Relaxed point defects in Y4Al4O11 (P1)

Each is one defect in a periodic cell, named by the atoms that it adds and removes. Nearby atoms may have rearranged, and its site needn't be the most stable one. Unless it was free, the lattice is the bulk crystal's, which may come from another functional.

Co in place of one Al atom (Al15CoO44Y16, atomic moments summing to 2.3 μB), loosely relaxed in r2SCAN:
76
Lattice="10.3658 -0.0082 0.0011 5.1541 -5.3199 -7.3733 -5.1737 5.3062 -7.3775" pbc="T T T"
Al 2.638 0.269 -12.889
Al 7.799 0.252 -12.9
O 6.305 -0.856 -12.561
O 1.119 -0.835 -12.583
O 9.981 -2.492 -11.06
Y 2.544 -2.129 -11.062
O 8.206 0.15 -11.054
Y 0.041 0.534 -11.094
Y 5.282 0.535 -11.083
O 4.77 -2.505 -11.049
Y 7.739 -2.14 -11.024
O 3.026 0.186 -11.015
O 1.114 -0.777 -9.526
O 6.287 -0.839 -9.532
Co 0.187 2.825 -9.253
Al 5.231 -2.415 -9.207
Al 10.409 -2.402 -9.212
Al 2.701 0.148 -9.173
Al 7.817 0.205 -9.203
Al 5.214 2.917 -9.222
O 4.136 -3.944 -8.873
O 9.319 -3.949 -8.909
O 3.718 -1.324 -8.87
O 8.872 -1.332 -8.904
O -1.066 1.289 -8.906
O 4.078 1.384 -8.9
O 3.709 4.012 -8.886
O -1.553 4.056 -8.882
O 7.359 -4.895 -7.362
O 12.532 -4.931 -7.369
O 5.677 -2.276 -7.374
O 10.83 -2.277 -7.373
Y 5.198 0.006 -7.366
Y 10.343 -0.017 -7.369
O 2.183 0.419 -7.401
O 7.391 0.366 -7.37
Y -2.432 2.641 -7.397
O 5.677 3.005 -7.38
Y -0.013 5.232 -7.436
Y -5.157 5.296 -7.379
Y 2.677 -2.682 -7.333
Y 7.894 -2.674 -7.347
Y 2.718 2.673 -7.312
O 0.543 3.009 -7.307
O 4.145 -3.958 -5.873
O 9.351 -3.966 -5.852
O 3.728 -1.26 -5.888
O -1.019 1.376 -5.857
O 8.898 -1.283 -5.835
O 4.158 1.37 -5.85
O -1.454 4.033 -5.845
O 3.746 4.034 -5.845
Al 5.231 -2.39 -5.554
Al 10.413 -2.395 -5.516
Al 2.642 0.257 -5.523
Al 7.831 0.278 -5.52
Al 0.062 2.926 -5.504
Al 5.254 2.919 -5.529
O 6.758 -3.479 -5.183
O 11.931 -3.486 -5.169
O 1.135 -0.842 -5.217
O 6.316 -0.827 -5.202
O 1.576 1.81 -5.164
O 6.752 1.816 -5.19
O 4.786 -2.531 -3.769
O 9.951 -2.497 -3.682
Y 7.729 -2.06 -3.674
O 3.045 0.165 -3.678
O 8.27 0.198 -3.681
Y 0.131 0.538 -3.701
Y 5.276 0.537 -3.681
Y 2.606 -2.12 -3.613
O 1.091 -0.815 -2.15
O 6.364 -0.751 -2.189
Al 2.624 0.275 -1.832
Al 7.858 0.276 -1.832

Co in place of one Al atom (Al15CoO44Y16, charge +2, atomic moments summing to 3.2 μB), loosely relaxed in r2SCAN:
76
Lattice="10.3658 -0.0082 0.0011 5.1541 -5.3199 -7.3733 -5.1737 5.3062 -7.3775" pbc="T T T"
Y -0.016 -0.005 -14.729
Al 2.629 0.262 -12.899
Al 7.798 0.268 -12.895
O 6.313 -0.856 -12.581
O 1.118 -0.836 -12.613
O 10.018 -2.483 -11.057
Y 2.528 -2.133 -11.064
Y 7.79 -2.134 -11.09
Y 0.051 0.52 -11.092
Y 5.232 0.506 -11.123
O 4.8 -2.505 -11.028
O 2.999 0.187 -11.016
O 8.191 0.167 -11.034
O 6.289 -0.842 -9.552
O 1.107 -0.784 -9.509
Al 10.401 -2.409 -9.205
Al 5.14 -2.333 -9.201
Al 7.866 0.105 -9.179
Al 2.691 0.175 -9.175
Co 0.187 2.821 -9.238
Al 5.128 2.992 -9.218
O 9.283 -3.958 -8.919
O 4.182 -3.933 -8.906
O 8.867 -1.379 -8.904
O 3.689 -1.295 -8.853
O -1.102 1.28 -8.913
O 4.128 1.389 -8.914
O -1.541 3.994 -8.881
O 3.684 4.043 -8.877
O 7.349 -4.889 -7.4
O 12.555 -4.913 -7.369
O 5.692 -2.285 -7.41
O 10.811 -2.289 -7.367
Y 0.008 0.003 -7.372
O 2.207 0.43 -7.394
O 7.371 0.38 -7.405
O 5.691 2.996 -7.422
Y 0.02 5.24 -7.435
Y 2.654 -2.665 -7.312
Y 7.925 -2.678 -7.295
Y 5.179 0.02 -7.332
Y -2.4 2.64 -7.346
Y 2.698 2.682 -7.305
O 0.526 2.996 -7.312
O 4.142 -3.946 -5.855
O 9.352 -3.973 -5.841
O 3.726 -1.269 -5.842
O 8.905 -1.277 -5.814
O -1.016 1.369 -5.844
O 4.152 1.384 -5.829
O -1.446 4.036 -5.822
O 3.744 4.033 -5.818
Al 5.249 -2.4 -5.567
Al 10.419 -2.392 -5.503
Al 2.638 0.273 -5.516
Al 7.823 0.273 -5.53
Al 0.067 2.926 -5.497
Al 5.267 2.916 -5.545
O 6.769 -3.481 -5.216
O 11.928 -3.484 -5.163
O 1.141 -0.84 -5.227
O 6.315 -0.83 -5.228
O 1.571 1.813 -5.161
O 6.759 1.818 -5.215
O 4.839 -2.535 -3.757
O 9.973 -2.505 -3.659
Y 2.665 -2.116 -3.676
Y 7.696 -2.066 -3.669
O 3.027 0.189 -3.655
O 8.242 0.203 -3.683
Y 0.08 0.51 -3.732
Y 5.279 0.535 -3.686
O 1.095 -0.82 -2.171
O 6.349 -0.747 -2.182
Al 2.678 0.169 -1.808
Al 7.854 0.294 -1.831

Co in place of one Al atom (Al15CoO44Y16, charge -2, atomic moments summing to 2 μB), loosely relaxed in r2SCAN:
76
Lattice="10.3658 -0.0082 0.0011 5.1541 -5.3199 -7.3733 -5.1737 5.3062 -7.3775" pbc="T T T"
Al 2.641 0.271 -12.906
Al 7.788 0.267 -12.901
O 1.114 -0.834 -12.577
O 6.298 -0.852 -12.536
O 4.741 -2.517 -11.05
O 9.96 -2.513 -11.062
O 3.056 0.171 -11.061
O 8.192 0.152 -11.054
Y 0.055 0.562 -11.072
Y 5.289 0.576 -11.076
Y 2.517 -2.1 -11.021
Y 7.731 -2.136 -11.027
O 1.104 -0.842 -9.544
O 6.271 -0.84 -9.547
Co 0.553 2.509 -9.259
Al 5.204 -2.397 -9.219
Al 10.402 -2.409 -9.214
Al 7.791 0.199 -9.199
Al 2.586 0.333 -9.232
Al 5.239 2.924 -9.225
O 4.132 -3.929 -8.865
O 9.313 -3.943 -8.895
O 3.689 -1.288 -8.898
O 8.848 -1.345 -8.921
O -1.135 1.276 -8.889
O 4.154 1.379 -8.897
O 3.734 4.038 -8.862
O -1.589 4.07 -8.873
Y -0.013 5.162 -7.492
O 7.335 -4.875 -7.366
O 12.53 -4.905 -7.361
Y 2.663 -2.641 -7.354
O 5.663 -2.27 -7.386
O 10.83 -2.239 -7.379
Y 5.133 -0.007 -7.385
Y 0.031 0.065 -7.424
O 7.334 0.356 -7.372
Y -2.404 2.623 -7.424
Y 2.689 2.643 -7.35
O 5.696 3.021 -7.37
Y 5.194 5.282 -7.369
Y 7.891 -2.667 -7.341
O 2.257 0.353 -7.343
O 0.52 2.998 -7.249
O 4.136 -3.95 -5.883
O 9.36 -3.961 -5.882
O 3.735 -1.271 -5.869
O 8.91 -1.264 -5.873
O -1.023 1.362 -5.856
O -1.465 4.03 -5.858
O 4.168 1.369 -5.842
O 3.736 4.038 -5.844
Al 5.231 -2.391 -5.551
Al 10.412 -2.372 -5.523
Al 2.649 0.249 -5.498
Al 7.827 0.262 -5.527
Al 0.052 2.928 -5.485
Al 5.256 2.913 -5.526
O 6.764 -3.474 -5.219
O 11.933 -3.466 -5.158
O 1.139 -0.839 -5.195
O 6.317 -0.833 -5.207
O 6.759 1.815 -5.171
O 1.572 1.801 -5.143
O 4.802 -2.519 -3.774
O 9.925 -2.479 -3.69
O 3.067 0.162 -3.673
O 8.269 0.188 -3.677
Y 0.119 0.532 -3.709
Y 5.303 0.514 -3.664
Y 2.669 -2.131 -3.558
Y 7.684 -2.089 -3.638
O 1.072 -0.784 -2.154
O 6.361 -0.732 -2.153
Al 2.613 0.284 -1.831
Al 7.853 0.289 -1.829

Co in place of one Al atom (Al15CoO44Y16, charge -4), loosely relaxed in r2SCAN:
76
Lattice="10.3658 -0.0082 0.0011 5.1541 -5.3199 -7.3733 -5.1737 5.3062 -7.3775" pbc="T T T"
Al 2.631 0.267 -12.903
Al 7.778 0.283 -12.903
O 1.106 -0.841 -12.569
O 6.281 -0.852 -12.545
O 4.757 -2.533 -11.073
O 9.929 -2.539 -11.071
Y 7.722 -2.115 -11.06
O 3.081 0.127 -11.072
O 8.16 0.173 -11.056
Y 5.29 0.6 -11.071
Y 2.519 -2.124 -11.024
Y 0.072 0.592 -11.013
O 1.133 -0.957 -9.569
O 6.274 -0.851 -9.564
Al 5.215 -2.41 -9.227
Al 10.392 -2.426 -9.221
Al 7.78 0.197 -9.198
Al 2.549 0.357 -9.246
Al 5.221 2.941 -9.235
Co 0.9 2.072 -9.124
O 4.138 -3.927 -8.868
O 9.28 -3.93 -8.89
O 3.718 -1.313 -8.92
O 8.847 -1.335 -8.941
O -1.188 1.315 -8.909
O 4.207 1.355 -8.909
O -1.668 4.103 -8.861
O 3.719 4.059 -8.838
Y 0.106 0.105 -7.482
Y -0.019 5.133 -7.544
O 12.517 -4.859 -7.352
O 7.295 -4.85 -7.363
Y 2.64 -2.586 -7.355
O 5.673 -2.277 -7.386
O 10.808 -2.246 -7.377
Y 5.094 -0.032 -7.38
O 7.306 0.348 -7.38
Y -2.396 2.607 -7.433
Y 2.666 2.582 -7.386
O 5.692 3.036 -7.37
Y 5.156 5.278 -7.355
Y 7.905 -2.654 -7.321
O 2.36 0.2 -7.299
O 0.467 3.018 -7.277
O 9.353 -3.971 -5.897
O 4.117 -3.934 -5.889
O 8.903 -1.259 -5.879
O -1.029 1.351 -5.87
O -1.489 4.022 -5.866
O 3.753 -1.297 -5.832
O 4.176 1.355 -5.829
O 3.72 4.047 -5.832
Al 5.238 -2.404 -5.541
Al 10.382 -2.36 -5.507
Al 2.658 0.218 -5.48
Al 7.824 0.232 -5.527
Al 0.041 2.927 -5.513
Al 5.244 2.917 -5.528
O 6.764 -3.483 -5.217
O 1.137 -0.853 -5.175
O 6.306 -0.825 -5.222
O 1.569 1.786 -5.183
O 6.754 1.816 -5.184
O 11.914 -3.456 -5.14
O 4.83 -2.469 -3.776
O 9.863 -2.477 -3.685
O 3.054 0.16 -3.667
O 8.25 0.214 -3.673
Y 0.084 0.514 -3.733
Y 5.297 0.506 -3.679
Y 2.728 -2.163 -3.508
Y 7.521 -2.154 -3.471
O 1.03 -0.755 -2.159
O 6.324 -0.631 -2.131
Al 2.566 0.311 -1.831
Al 7.834 0.329 -1.826

Co in place of one Al atom (Al15CoO44Y16, charge -3, atomic moments summing to 1.1 μB), loosely relaxed in r2SCAN:
76
Lattice="10.3658 -0.0082 0.0011 5.1541 -5.3199 -7.3733 -5.1737 5.3062 -7.3775" pbc="T T T"
Al 2.659 0.27 -12.911
Al 7.783 0.278 -12.905
O 6.296 -0.859 -12.558
O 1.13 -0.842 -12.587
O 4.764 -2.531 -11.065
O 9.95 -2.501 -11.067
O 3.082 0.142 -11.073
O 8.162 0.168 -11.053
Y 0.05 0.514 -11.065
Y 5.289 0.591 -11.092
Y 2.546 -2.107 -11.023
Y 7.727 -2.122 -11.038
O 1.133 -0.911 -9.568
O 6.265 -0.846 -9.558
Al 2.54 0.389 -9.259
Co 0.775 2.253 -9.252
Al 5.206 -2.403 -9.22
Al 10.404 -2.409 -9.208
Al 7.764 0.199 -9.187
Al 5.234 2.93 -9.241
O 4.133 -3.924 -8.866
O 9.308 -3.931 -8.893
O 3.702 -1.303 -8.901
O 8.853 -1.323 -8.931
O -1.238 1.336 -8.893
O 4.179 1.367 -8.908
O -1.638 4.092 -8.859
O 3.734 4.059 -8.859
Y 0.069 0.13 -7.493
Y -0.014 5.114 -7.538
O 7.32 -4.862 -7.367
O 12.525 -4.879 -7.353
O 5.672 -2.275 -7.382
O 10.829 -2.215 -7.378
Y 5.093 -0.027 -7.383
O 7.292 0.35 -7.368
Y -2.424 2.622 -7.415
Y 2.729 2.621 -7.368
O 5.679 3.033 -7.373
Y 5.18 5.289 -7.37
Y 7.912 -2.66 -7.331
Y 2.655 -2.613 -7.34
O 2.317 0.293 -7.32
O 0.54 2.95 -7.276
O 9.379 -3.967 -5.9
O 4.143 -3.948 -5.87
O 8.902 -1.257 -5.871
O -1.025 1.355 -5.871
O -1.451 4.022 -5.886
O 3.752 -1.298 -5.824
O 4.178 1.365 -5.828
O 3.738 4.05 -5.838
Al 5.256 -2.409 -5.535
Al 10.41 -2.352 -5.521
Al 2.655 0.23 -5.48
Al 7.823 0.253 -5.534
Al 0.058 2.914 -5.508
Al 5.259 2.918 -5.528
O 6.792 -3.478 -5.236
O 1.143 -0.838 -5.185
O 6.314 -0.831 -5.196
O 6.759 1.823 -5.173
O 11.936 -3.455 -5.147
O 1.579 1.789 -5.143
O 4.888 -2.552 -3.741
O 9.899 -2.474 -3.695
O 3.075 0.153 -3.663
O 8.253 0.214 -3.674
Y 0.098 0.511 -3.721
Y 5.307 0.533 -3.667
Y 7.631 -2.09 -3.58
Y 2.757 -2.162 -3.509
O 1.056 -0.772 -2.157
O 6.335 -0.662 -2.138
Al 2.591 0.304 -1.832
Al 7.842 0.314 -1.821

Co in place of one Al atom (Al15CoO44Y16, charge -1, atomic moments summing to 1.3 μB), relaxed in r2SCAN:
76
Lattice="10.3658 -0.0082 0.0011 5.1541 -5.3199 -7.3733 -5.1737 5.3062 -7.3775" pbc="T T T"
Al 2.644 0.268 -12.89
Al 7.795 0.255 -12.9
O 6.298 -0.855 -12.554
O 1.116 -0.832 -12.575
O 9.972 -2.491 -11.06
O 8.194 0.15 -11.054
Y 0.04 0.558 -11.068
Y 5.289 0.556 -11.087
O 4.761 -2.513 -11.05
Y 2.532 -2.126 -11.047
Y 7.74 -2.14 -11.028
O 3.041 0.172 -11.023
O 1.107 -0.789 -9.53
O 6.276 -0.843 -9.539
Co 0.335 2.709 -9.265
Al 5.221 -2.41 -9.207
Al 10.413 -2.405 -9.208
Al 2.671 0.191 -9.184
Al 7.797 0.189 -9.194
Al 5.222 2.916 -9.226
O 9.318 -3.951 -8.902
O 4.14 -3.938 -8.865
O 8.856 -1.352 -8.913
O 3.705 -1.308 -8.874
O -1.134 1.269 -8.895
O 4.095 1.379 -8.899
O 3.72 4.028 -8.872
O -1.556 4.051 -8.884
Y -0.006 5.184 -7.471
O 7.352 -4.9 -7.36
O 12.53 -4.913 -7.358
O 5.675 -2.271 -7.372
O 10.827 -2.252 -7.371
Y -0.005 0.036 -7.405
Y 5.172 0.004 -7.364
O 2.211 0.387 -7.373
O 7.355 0.357 -7.362
Y -2.419 2.627 -7.418
O 5.682 3.008 -7.375
Y 5.202 5.282 -7.37
Y 2.663 -2.664 -7.334
Y 7.902 -2.683 -7.335
Y 2.702 2.656 -7.336
O 0.546 2.992 -7.28
O 4.145 -3.956 -5.87
O 9.364 -3.972 -5.863
O 3.737 -1.267 -5.875
O 8.906 -1.268 -5.855
O -1.027 1.373 -5.863
O 4.158 1.371 -5.842
O -1.459 4.023 -5.85
O 3.74 4.034 -5.849
Al 5.243 -2.395 -5.548
Al 10.407 -2.38 -5.513
Al 2.644 0.25 -5.507
Al 7.831 0.268 -5.517
Al 0.06 2.919 -5.5
Al 5.254 2.92 -5.527
O 6.774 -3.477 -5.192
O 11.933 -3.476 -5.159
O 1.143 -0.848 -5.199
O 6.319 -0.828 -5.186
O 6.751 1.816 -5.181
O 1.574 1.799 -5.141
O 4.805 -2.529 -3.771
O 9.922 -2.491 -3.685
O 3.055 0.158 -3.669
O 8.279 0.2 -3.677
Y 0.13 0.526 -3.701
Y 5.287 0.54 -3.662
Y 2.646 -2.138 -3.577
Y 7.684 -2.065 -3.619
O 6.362 -0.687 -2.167
O 1.088 -0.81 -2.147
Al 2.623 0.273 -1.826
Al 7.859 0.297 -1.827

Co in place of one Al atom (Al15CoO44Y16, charge +1, atomic moments summing to 2.8 μB), loosely relaxed in r2SCAN:
76
Lattice="10.3658 -0.0082 0.0011 5.1541 -5.3199 -7.3733 -5.1737 5.3062 -7.3775" pbc="T T T"
Al 2.638 0.281 -12.89
Al 7.799 0.251 -12.904
O 6.306 -0.852 -12.571
O 1.116 -0.829 -12.588
Y 2.576 -2.106 -11.112
O 8.204 0.15 -11.055
Y 0.037 0.546 -11.097
Y 5.282 0.536 -11.086
O 4.787 -2.504 -11.049
O 10.004 -2.515 -11.04
Y 7.725 -2.138 -11.027
O 3.016 0.196 -11.015
O 1.111 -0.821 -9.546
O 6.277 -0.839 -9.529
Al 5.216 -2.411 -9.209
Al 10.316 -2.332 -9.21
Al 2.697 0.136 -9.174
Al 7.802 0.227 -9.207
Co 0.191 2.842 -9.249
Al 5.229 2.9 -9.215
O 4.1 -3.938 -8.878
O 9.359 -3.939 -8.932
O 3.698 -1.341 -8.881
O 8.835 -1.316 -8.898
O -1.055 1.29 -8.913
O 4.079 1.369 -8.9
O 3.722 3.979 -8.87
O -1.54 4.068 -8.881
O 7.379 -4.888 -7.362
O 12.526 -4.91 -7.394
O 5.655 -2.281 -7.376
O 10.847 -2.286 -7.411
Y 5.208 0.014 -7.373
Y 10.335 -0.004 -7.353
O 2.176 0.406 -7.408
O 7.398 0.375 -7.366
Y -2.43 2.646 -7.4
O 5.681 2.995 -7.371
Y -0.019 5.239 -7.425
Y -5.134 5.292 -7.369
Y 2.705 -2.663 -7.29
Y 7.868 -2.663 -7.332
Y 2.723 2.65 -7.299
O 0.544 3.013 -7.309
O 4.147 -3.96 -5.868
O 9.351 -3.958 -5.85
O 3.736 -1.253 -5.871
O 8.904 -1.282 -5.83
O -1.021 1.381 -5.846
O 4.158 1.363 -5.84
O -1.463 4.029 -5.82
O 3.744 4.029 -5.837
Al 5.234 -2.387 -5.55
Al 10.419 -2.401 -5.524
Al 2.632 0.253 -5.528
Al 7.83 0.285 -5.512
Al 0.07 2.925 -5.507
Al 5.258 2.916 -5.524
O 6.757 -3.475 -5.192
O 11.937 -3.484 -5.183
O 1.132 -0.847 -5.234
O 6.328 -0.832 -5.207
O 1.578 1.808 -5.174
O 6.751 1.813 -5.176
O 4.79 -2.512 -3.766
O 9.964 -2.496 -3.681
Y 7.745 -2.075 -3.692
O 3.022 0.163 -3.679
O 8.269 0.21 -3.658
Y 0.138 0.53 -3.704
Y 5.225 0.494 -3.716
Y 2.596 -2.128 -3.606
O 6.371 -0.709 -2.199
O 1.09 -0.816 -2.136
Al 7.921 0.183 -1.803
Al 2.627 0.276 -1.829
